Relaxed structures: R-3m PtCoO2(0001) on Im-3m Li(111)

3 cells of PtCoO2(0001) on 1 of Li(111), with [1-100] along [10-1]; the film is strained by +0.8% and +0.8% in the plane and −0.1% along its normal. The learned potential PET-MAD placed the film on the substrate, for up to three pairs of terminations. DFT then relaxed up to 6 Å on each side of the interface, with the rest of the substrate held and the rest of the film rigid, and the same atoms of each slab alone.

The interface (6 Co, 12 Li, 12 O and 6 Pt atoms), relaxed in r2SCAN+rVV10:
36
Lattice="4.9128 0 0 -2.4564 4.2546 0 0 0 34.56" pbc="T T F"
Li 2.465 1.431 6.717
Li 0.008 2.849 8.057
Li 0.005 0.006 8.715
Li 2.463 1.425 9.743
Li 0.006 2.839 10.874
Li 0 0 11.748
Li 2.473 1.44 13.146
Li 0.021 2.865 13.925
Li 0.024 0.032 14.432
Li 3.27 0.081 16.86
Li 0.878 1.516 16.858
Li -1.592 2.872 16.867
O 0.033 0.071 17.9
O 2.49 1.489 17.922
O 0.035 2.907 17.918
Co 1.671 0.072 18.988
Co -0.784 1.489 18.988
Co 1.672 2.909 18.988
O 3.311 0.073 19.93
O 0.853 1.491 19.93
O -1.603 2.91 19.93
Pt 3.312 0.074 21.929
Pt 0.854 1.493 21.929
Pt -1.602 2.912 21.929
O 3.311 0.074 23.914
O 0.855 1.493 23.914
O -1.602 2.911 23.914
Co 0.036 0.074 24.866
Co 2.492 1.492 24.866
Co 0.036 2.91 24.866
O 1.673 0.075 25.795
O -0.783 1.493 25.795
O 1.673 2.911 25.795
Pt 1.675 0.094 27.889
Pt -0.781 1.513 27.889
Pt 1.675 2.931 27.889

The strained slab of R-3m PtCoO2(0001) alone (6 Co, 12 O and 6 Pt atoms), relaxed in r2SCAN+rVV10:
24
Lattice="4.9128 0 0 -2.4564 4.2546 0 0 0 23.04" pbc="T T F"
O 0.041 0.071 6.6
O 2.497 1.49 6.6
O 0.041 2.908 6.6
Co 1.678 0.071 7.474
Co -0.778 1.49 7.474
Co 1.678 2.908 7.474
O 3.316 0.072 8.467
O 0.86 1.49 8.467
O -1.597 2.908 8.467
Pt 3.317 0.073 10.445
Pt 0.86 1.491 10.445
Pt -1.596 2.909 10.445
O 3.317 0.074 12.447
O 0.86 1.492 12.447
O -1.596 2.91 12.447
Co 0.042 0.073 13.4
Co 2.498 1.492 13.4
Co 0.042 2.91 13.4
O 1.678 0.074 14.328
O -0.778 1.492 14.328
O 1.678 2.911 14.328
Pt 1.681 0.094 16.422
Pt -0.776 1.512 16.422
Pt 1.681 2.93 16.422

The interface (6 Co, 12 Li, 12 O and 6 Pt atoms), relaxed in r2SCAN+rVV10:
36
Lattice="4.9128 0 0 -2.4564 4.2546 0 0 0 35.84" pbc="T T F"
Li 2.465 1.431 7.054
Li 0.008 2.849 8.394
Li 0.005 0.006 9.052
Li 2.463 1.425 10.079
Li 0.006 2.839 11.211
Li 0 0 12.084
Li 2.45 1.438 13.357
Li -0.004 2.861 14.218
Li -0.013 0.031 14.884
Li 1.7 0.13 17.074
Li -0.907 1.589 17.07
Li 1.571 2.855 17.091
Pt -0.027 0.117 18.924
Pt 2.432 1.533 18.985
Pt -0.037 2.954 18.975
O -0.036 0.122 21.204
O 2.42 1.54 21.23
O -0.035 2.958 21.22
Co 1.6 0.121 22.153
Co -0.854 1.538 22.153
Co 1.602 2.959 22.153
O 3.24 0.121 23.12
O 0.783 1.539 23.119
O -1.674 2.958 23.119
Pt 3.243 0.123 25.115
Pt 0.787 1.542 25.115
Pt -1.67 2.96 25.115
O 3.249 0.124 27.086
O 0.793 1.542 27.086
O -1.664 2.961 27.086
Co -0.028 0.124 28.075
Co 2.429 1.542 28.075
Co -0.028 2.961 28.075
O 1.61 0.124 28.938
O -0.847 1.542 28.938
O 1.61 2.961 28.938

The strained slab of R-3m PtCoO2(0001) alone (6 Co, 12 O and 6 Pt atoms), relaxed in r2SCAN+rVV10:
24
Lattice="4.9128 0 0 -2.4564 4.2546 0 0 0 23.04" pbc="T T F"
Pt -0.033 0.14 6.657
Pt 2.424 1.559 6.657
Pt -0.033 2.977 6.657
O -0.035 0.136 8.682
O 2.422 1.554 8.682
O -0.035 2.972 8.682
Co 1.603 0.136 9.638
Co -0.853 1.554 9.638
Co 1.603 2.973 9.638
O 3.241 0.137 10.6
O 0.785 1.555 10.6
O -1.672 2.973 10.6
Pt 3.244 0.136 12.601
Pt 0.787 1.554 12.601
Pt -1.669 2.973 12.601
O 3.25 0.137 14.572
O 0.793 1.555 14.572
O -1.663 2.974 14.572
Co -0.027 0.137 15.561
Co 2.429 1.555 15.561
Co -0.027 2.973 15.561
O 1.611 0.137 16.424
O -0.846 1.555 16.424
O 1.61 2.973 16.424
